Relaxed structures: Pbcn FeAl3Si2(110) on I4/mmm K2MgH4(001)

1 cell of FeAl3Si2(110) on 5 of K2MgH4(001), with [001] along [2-10]; the film is strained by +4.8% and −5.0% in the plane and +0.2% along its normal. The learned potential PET-MAD placed the film on the substrate, for up to three pairs of terminations. DFT then relaxed up to 6 Å on each side of the interface, with the rest of the substrate held and the rest of the film rigid, and the same atoms of each slab alone.

The interface (36 Al, 12 Fe, 60 H, 30 K, 15 Mg and 24 Si atoms), relaxed in r2SCAN+rVV10:
177
Lattice="3.9862 7.9723 0 -7.9723 3.9862 0 0 0 44.8" pbc="T T F"
K -1.996 1.988 6.625
H -3.993 3.982 6.589
H -0.007 3.982 6.589
K -5.982 5.974 6.625
K -1.996 5.974 6.625
K 1.99 5.974 6.625
H -3.993 7.968 6.589
H -0.007 7.968 6.589
H 3.979 7.968 6.589
K -1.996 9.96 6.625
Mg -0.001 0 8.563
H -3.983 1.993 8.582
H 0.003 1.993 8.582
H -5.982 3.99 8.578
Mg -3.987 3.986 8.563
H -1.995 3.99 8.578
Mg -0.001 3.986 8.563
H 1.991 3.99 8.578
H -3.983 5.979 8.582
H 0.003 5.98 8.582
Mg -3.987 7.973 8.563
H -1.995 7.976 8.578
Mg -0.001 7.973 8.563
H 1.991 7.976 8.578
H -3.983 9.966 8.582
K -1.999 1.989 10.499
K -5.986 5.975 10.499
K -1.999 5.975 10.499
K 1.987 5.975 10.499
K -1.999 9.961 10.499
H -3.989 3.985 10.566
H -0.003 3.985 10.566
H -3.989 7.971 10.566
H -0.003 7.971 10.566
H 3.983 7.971 10.566
K 0 0 13.318
H -1.993 1.993 13.269
K -3.986 3.986 13.318
K 0 3.986 13.318
H -5.979 5.979 13.269
H -1.993 5.979 13.269
H 1.993 5.979 13.269
K -3.986 7.972 13.318
K 0 7.972 13.318
H -1.993 9.965 13.269
H -3.986 1.993 15.267
Mg -1.993 1.993 15.267
H 0 1.993 15.267
H -5.979 3.986 15.267
H -1.993 3.986 15.267
H 1.993 3.986 15.267
Mg -5.979 5.979 15.267
H -3.986 5.979 15.267
Mg -1.993 5.979 15.267
H 0 5.979 15.267
Mg 1.993 5.979 15.267
H -1.993 7.972 15.267
H 1.993 7.972 15.267
H -3.986 9.965 15.267
Mg -1.993 9.965 15.267
K 0 0 17.216
K -3.986 3.986 17.216
K 0 3.986 17.216
K -3.986 7.972 17.216
K 0 7.972 17.216
H -1.993 1.993 17.266
H -5.979 5.979 17.266
H -1.993 5.979 17.266
H 1.993 5.979 17.266
H -1.993 9.965 17.266
H -0.041 3.944 19.945
H -7.901 3.996 19.913
H -4.066 3.991 19.909
H 0.041 8.04 19.948
K -1.996 2.005 20.017
K -5.978 6.029 20.017
K -1.984 6.001 20.017
K 1.984 5.981 20.02
H -3.987 7.986 19.96
K -1.999 9.936 20.024
Mg -7.956 3.999 21.834
Mg -4.014 4.002 21.832
H 0.001 5.992 21.846
H -2.058 3.986 21.938
Mg -0.004 3.983 21.935
H 1.987 3.997 21.867
H -1.988 7.983 21.866
Mg 0.003 8.001 21.94
H 2.052 8.002 21.944
H 0.012 1.939 21.984
H -4.007 2.076 21.99
H -4.005 5.919 21.969
Mg -3.986 7.976 21.959
H -3.974 10.048 21.998
H -5.986 4.001 22.167
H -0.023 3.994 23.812
H -3.98 7.955 23.804
H 0.022 7.993 23.819
K 1.881 5.932 23.905
K -1.873 6.036 23.89
K -2.023 2.034 23.981
K -6.01 6.167 24.166
K -2.003 9.781 24.204
H -3.768 3.979 24.606
H -0.26 0.129 24.651
Al -3.728 4.054 26.335
Al 3.556 8.152 26.37
Si 2.412 5.784 27.017
Si -2.392 6.345 27.019
Al -1.072 4.023 27.122
Al 0.924 8.002 27.152
Al -5.032 6.158 27.41
Al -2.965 10.114 27.407
Fe -1.97 1.971 27.551
Fe -5.91 4.115 27.606
Fe -0.174 6.063 27.738
Fe -4.06 8.161 27.779
Si 0.355 1.776 28.094
Si -4.291 2.36 28.082
Al 1.328 4.117 28.46
Al -1.529 8.105 28.494
Al 2.398 8.555 29.528
Si -2.312 3.054 29.56
Si -6.997 3.739 29.605
Al -4.554 4.571 29.591
Al -1.553 5.549 29.643
Si 0.87 6.418 29.718
Si -3.722 7.102 29.747
Al -4.559 9.55 29.687
Al 0.393 1.997 30.803
Al -0.485 10.115 30.796
Si 1.501 4.352 31.093
Si -1.717 7.82 31.103
Fe -1.992 2.033 31.756
Fe -5.964 4.046 31.762
Al -1.077 4.069 31.792
Al -5.061 6.078 31.794
Al 0.938 8.052 31.789
Al -3.041 10.056 31.798
Fe -0.128 6.096 31.872
Fe -4.114 8.091 31.873
Si -0.416 0.298 32.525
Si -3.638 3.834 32.526
Al 2.357 6.016 32.777
Al -2.554 6.143 32.776
Si -3.076 1.693 33.913
Al -0.652 2.551 33.942
Si -6.344 5.119 33.914
Al -1.588 10.636 33.94
Si 0.209 5.022 33.984
Al -0.545 7.48 33.993
Al -5.47 7.594 33.992
Si -3.051 8.464 33.982
Al -3.599 4.01 35.11
Al 3.451 8.133 35.109
Si 2.246 5.853 35.363
Si -2.496 6.339 35.364
Fe -2.021 2.06 35.985
Fe -6.007 4.055 35.985
Al -1.153 4.104 36.144
Fe -0.128 6.098 36.063
Fe -4.114 8.09 36.061
Al -3.129 10.102 36.142
Al -5.026 6.067 36.185
Al 0.949 8.036 36.182
Si 0.339 1.812 36.813
Si -4.387 2.318 36.816
Al 1.412 4.224 37.056
Al -1.685 7.984 37.056
Al -1.596 0.832 38.248
Si -2.473 3.15 38.235
Si -7.156 3.768 38.229
Al -4.772 4.452 38.25
Al -1.362 5.649 38.281
Si 1.013 6.465 38.314
Si -3.719 6.957 38.309
Al -4.491 9.349 38.28

The strained slab of Pbcn FeAl3Si2(110) alone (36 Al, 12 Fe and 24 Si atoms), relaxed in r2SCAN+rVV10:
72
Lattice="3.9862 7.9723 0 -7.9723 3.9862 0 0 0 25.6" pbc="T T F"
Al -3.65 3.951 6.902
Al 3.46 8.205 6.902
Si 2.371 5.758 7.192
Si -2.346 6.292 7.193
Al -1.011 3.972 7.421
Al -5.046 6.159 7.439
Al 0.857 7.998 7.441
Al -2.945 10.068 7.42
Fe -2.012 1.968 7.885
Fe -5.929 4.099 7.885
Fe -0.186 6.036 8.017
Fe -4.101 8.169 8.017
Si 0.392 1.815 8.486
Si -4.364 2.268 8.487
Al 1.39 4.124 8.739
Al -1.626 8.057 8.739
Al -4.565 4.608 9.837
Al 2.386 8.544 9.837
Si -2.346 3.04 9.88
Si -6.987 3.723 9.879
Al -1.581 5.552 9.916
Al -4.551 9.577 9.916
Si 0.853 6.4 10
Si -3.769 7.121 10.001
Al 0.393 1.998 11.105
Al -0.524 10.131 11.107
Si 1.505 4.359 11.382
Si -1.746 7.824 11.384
Fe -2.005 2.038 12.054
Fe -5.981 4.052 12.054
Al -1.082 4.073 12.078
Al -5.063 6.079 12.071
Al 0.91 8.06 12.071
Al -3.071 10.066 12.079
Fe -0.142 6.102 12.157
Fe -4.128 8.096 12.159
Si -0.43 0.303 12.81
Si -3.652 3.84 12.811
Al 2.343 6.022 13.062
Al -2.568 6.148 13.061
Si -3.09 1.698 14.198
Al -0.666 2.557 14.227
Si -6.358 5.124 14.2
Al -1.602 10.641 14.226
Si 0.195 5.027 14.27
Al -0.559 7.485 14.278
Al -5.484 7.599 14.277
Si -3.065 8.47 14.268
Al -3.613 4.015 15.396
Al 3.437 8.139 15.395
Si 2.232 5.858 15.648
Si -2.51 6.344 15.649
Fe -2.035 2.066 16.27
Fe -6.021 4.06 16.27
Fe -0.142 6.103 16.348
Fe -4.128 8.095 16.346
Al -1.167 4.109 16.429
Al -3.143 10.107 16.427
Al -5.04 6.072 16.47
Al 0.935 8.042 16.467
Si 0.325 1.817 17.098
Si -4.401 2.323 17.101
Al 1.399 4.229 17.341
Al -1.699 7.989 17.341
Al -1.61 0.838 18.533
Si -2.487 3.155 18.52
Si -7.17 3.773 18.514
Al -4.786 4.458 18.535
Al -1.376 5.654 18.566
Si 0.999 6.47 18.6
Si -3.733 6.962 18.594
Al -4.505 9.354 18.565

The interface (36 Al, 12 Fe, 60 H, 30 K, 15 Mg and 24 Si atoms), relaxed in r2SCAN+rVV10:
177
Lattice="3.9862 7.9723 0 -7.9723 3.9862 0 0 0 46.08" pbc="T T F"
H -3.993 3.982 7.05
H -0.007 3.982 7.05
H -3.993 7.968 7.05
H -0.007 7.968 7.05
H 3.979 7.968 7.05
K -1.996 1.988 7.086
K -5.982 5.974 7.086
K -1.996 5.974 7.086
K 1.99 5.974 7.086
K -1.996 9.96 7.086
Mg -0.001 0 9.024
H -3.983 1.993 9.043
H 0.003 1.993 9.043
H -5.982 3.99 9.039
Mg -3.987 3.986 9.024
H -1.995 3.99 9.039
Mg -0.001 3.986 9.024
H 1.991 3.99 9.039
H -3.983 5.979 9.043
H 0.003 5.98 9.043
Mg -3.987 7.973 9.024
H -1.995 7.976 9.039
Mg -0.001 7.973 9.024
H 1.991 7.976 9.039
H -3.983 9.966 9.043
K -1.999 1.989 10.96
H -3.989 3.985 11.027
H -0.003 3.985 11.027
K -5.986 5.975 10.96
K -1.999 5.975 10.96
K 1.987 5.975 10.96
H -3.989 7.971 11.027
H -0.003 7.971 11.027
H 3.983 7.971 11.027
K -1.999 9.961 10.96
H -1.993 1.993 13.73
H -5.979 5.979 13.73
H -1.993 5.979 13.73
H 1.993 5.979 13.73
H -1.993 9.965 13.73
K 0 0 13.779
K -3.986 3.986 13.779
K 0 3.986 13.779
K -3.986 7.972 13.779
K 0 7.972 13.779
H -3.986 1.993 15.729
Mg -1.993 1.993 15.729
H 0 1.993 15.729
H -5.979 3.986 15.729
H -1.993 3.986 15.729
H 1.993 3.986 15.729
Mg -5.979 5.979 15.729
H -3.986 5.979 15.729
Mg -1.993 5.979 15.729
H 0 5.979 15.729
Mg 1.993 5.979 15.729
H -1.993 7.972 15.729
H 1.993 7.972 15.729
H -3.986 9.965 15.729
Mg -1.993 9.965 15.729
K 0 0 17.677
H -1.993 1.993 17.727
K -3.986 3.986 17.677
K 0 3.986 17.677
H -5.979 5.979 17.727
H -1.993 5.979 17.727
H 1.993 5.979 17.727
K -3.986 7.972 17.677
K 0 7.972 17.677
H -1.993 9.965 17.727
H 0.067 3.982 20.347
H -4.057 7.969 20.347
H -3.959 4.021 20.428
H -0.049 7.902 20.448
H 3.968 7.949 20.449
K -2.02 1.955 20.491
K -5.998 5.901 20.475
K -1.999 5.97 20.488
K 1.985 6.031 20.498
K -1.98 9.969 20.497
Mg 0.029 3.975 22.243
Mg -4.016 7.971 22.241
H -0.01 9.95 22.333
H -6.001 3.97 22.363
Mg -3.994 3.966 22.418
H -1.925 3.982 22.418
H -2.076 7.934 22.442
H 1.979 7.979 22.36
H 0.01 2.056 22.453
H -0.005 5.885 22.48
H -4.017 6.041 22.453
Mg -0.001 7.941 22.456
Mg 3.947 7.937 22.464
H -3.997 9.878 22.475
H -5.978 7.942 22.59
H -0.026 0.025 24.34
H -3.969 3.978 24.289
H -0.035 7.995 24.325
K -2.092 1.976 24.418
K -5.976 5.818 24.481
K -1.978 5.884 24.494
K -1.935 10.001 24.458
K 1.973 6.365 25.233
H -0.298 3.68 25.508
H -3.391 7.88 25.592
Al -0.291 3.817 27.218
Al -3.408 7.651 27.273
Si -1.732 1.455 27.624
Al -7.254 4.5 27.612
Si -1.003 6.276 27.55
Si -5.808 6.738 27.554
Al -0.134 8.767 27.611
Si -2.357 10.176 27.654
Al -3.184 5.327 28.721
Al 1.638 5.044 28.757
Si -4.412 3.007 29.06
Si 2.767 7.413 29.063
Al -1.695 3.177 29.543
Al -3.71 9.13 29.585
Al -5.837 5.228 29.715
Fe -0.737 5.178 29.747
Fe -4.728 7.157 29.724
Al 0.138 7.221 29.723
Fe 1.161 9.221 29.826
Fe -2.844 11.188 29.835
Si 0.85 3.436 30.482
Si -2.386 6.917 30.48
Al -0.37 1.17 30.738
Al -1.302 9.267 30.741
Si -1.77 4.756 31.829
Al 0.611 5.684 31.849
Al -4.327 5.777 31.847
Si -5.021 8.236 31.826
Al -3.238 2.641 31.876
Si -5.786 3.627 31.933
Si 1.455 8.143 31.936
Al -4.204 10.687 31.885
Al 0.753 3.264 33.068
Al -2.307 7.122 33.065
Si -0.458 1.01 33.319
Si -1.222 9.433 33.317
Al -1.803 3.211 34.021
Al -5.79 5.204 34.016
Fe -0.749 5.175 33.969
Fe -4.734 7.168 33.97
Al 0.19 7.198 34.018
Al -3.793 9.189 34.02
Fe 1.132 9.22 34.067
Fe -2.855 11.212 34.065
Si 1.578 4.933 34.721
Si -3.143 5.455 34.721
Al -4.343 3.133 34.996
Al 2.717 7.284 34.998
Si -1.113 6.211 36.087
Si -5.782 6.84 36.086
Si -1.828 1.604 36.195
Al -0.337 3.751 36.165
Al -7.239 4.673 36.239
Al -3.351 7.696 36.165
Al -0.256 8.678 36.237
Si -2.523 10.175 36.194
Al -3.272 5.203 37.287
Al 1.7 5.184 37.289
Si -4.476 3.017 37.573
Si 2.725 7.461 37.574
Fe -0.777 5.159 38.066
Fe -4.741 7.202 38.067
Fe 1.104 9.195 38.19
Fe -2.847 11.245 38.191
Al -1.899 3.232 38.572
Al -5.709 5.209 38.6
Al 0.224 7.133 38.59
Al -3.872 9.252 38.569
Si 0.773 3.479 38.763
Si -2.465 6.972 38.76
Al -0.36 1.104 39.118
Al -1.246 9.305 39.124

The strained slab of Pbcn FeAl3Si2(110) alone (36 Al, 12 Fe and 24 Si atoms), relaxed in r2SCAN+rVV10:
72
Lattice="3.9862 7.9723 0 -7.9723 3.9862 0 0 0 25.6" pbc="T T F"
Si -1.1 6.258 6.94
Si -5.825 6.772 6.94
Si -1.69 1.513 7.031
Al -0.338 3.877 6.962
Al -7.223 4.436 6.987
Al -3.464 7.592 6.962
Al -0.069 8.779 6.987
Si -2.383 10.092 7.031
Al 1.709 5.044 8.281
Al -3.169 5.254 8.281
Si -4.433 2.95 8.513
Si 2.795 7.438 8.513
Al -1.69 3.138 9.136
Al -5.828 5.21 9.101
Al 0.149 7.198 9.101
Al -3.683 9.117 9.136
Fe -0.721 5.153 9.217
Fe -4.714 7.133 9.217
Fe 1.176 9.187 9.292
Fe -2.817 11.167 9.293
Si 0.878 3.4 9.959
Si -2.352 6.905 9.958
Al -0.331 1.125 10.212
Al -1.257 9.238 10.211
Si -1.76 4.742 11.315
Al -4.32 5.747 11.302
Al 0.623 5.67 11.303
Si -5.008 8.211 11.314
Al -3.231 2.611 11.365
Si -5.775 3.611 11.391
Si 1.46 8.115 11.392
Al -4.186 10.667 11.367
Al 0.772 3.237 12.538
Al -2.288 7.095 12.535
Si -0.439 0.983 12.788
Si -1.203 9.406 12.786
Fe -0.731 5.148 13.439
Fe -4.715 7.141 13.44
Al -1.784 3.184 13.491
Al -5.771 5.177 13.485
Al 0.209 7.171 13.487
Al -3.774 9.162 13.489
Fe 1.15 9.193 13.536
Fe -2.836 11.185 13.535
Si 1.597 4.906 14.19
Si -3.124 5.428 14.19
Al -4.324 3.106 14.465
Al 2.736 7.257 14.467
Al -0.318 3.724 15.635
Si -1.094 6.184 15.556
Si -5.764 6.813 15.555
Al -3.332 7.669 15.635
Si -1.809 1.577 15.664
Al -7.221 4.646 15.708
Al -0.237 8.651 15.707
Si -2.504 10.148 15.663
Al -3.253 5.176 16.756
Al 1.718 5.157 16.759
Si -4.458 2.99 17.043
Si 2.744 7.434 17.043
Fe -0.759 5.132 17.535
Fe -4.722 7.176 17.536
Fe 1.123 9.168 17.66
Fe -2.829 11.218 17.66
Al -1.881 3.205 18.042
Al -3.853 9.226 18.038
Al -5.691 5.182 18.069
Al 0.243 7.106 18.06
Si 0.792 3.452 18.232
Si -2.446 6.944 18.229
Al -0.341 1.077 18.588
Al -1.227 9.278 18.593
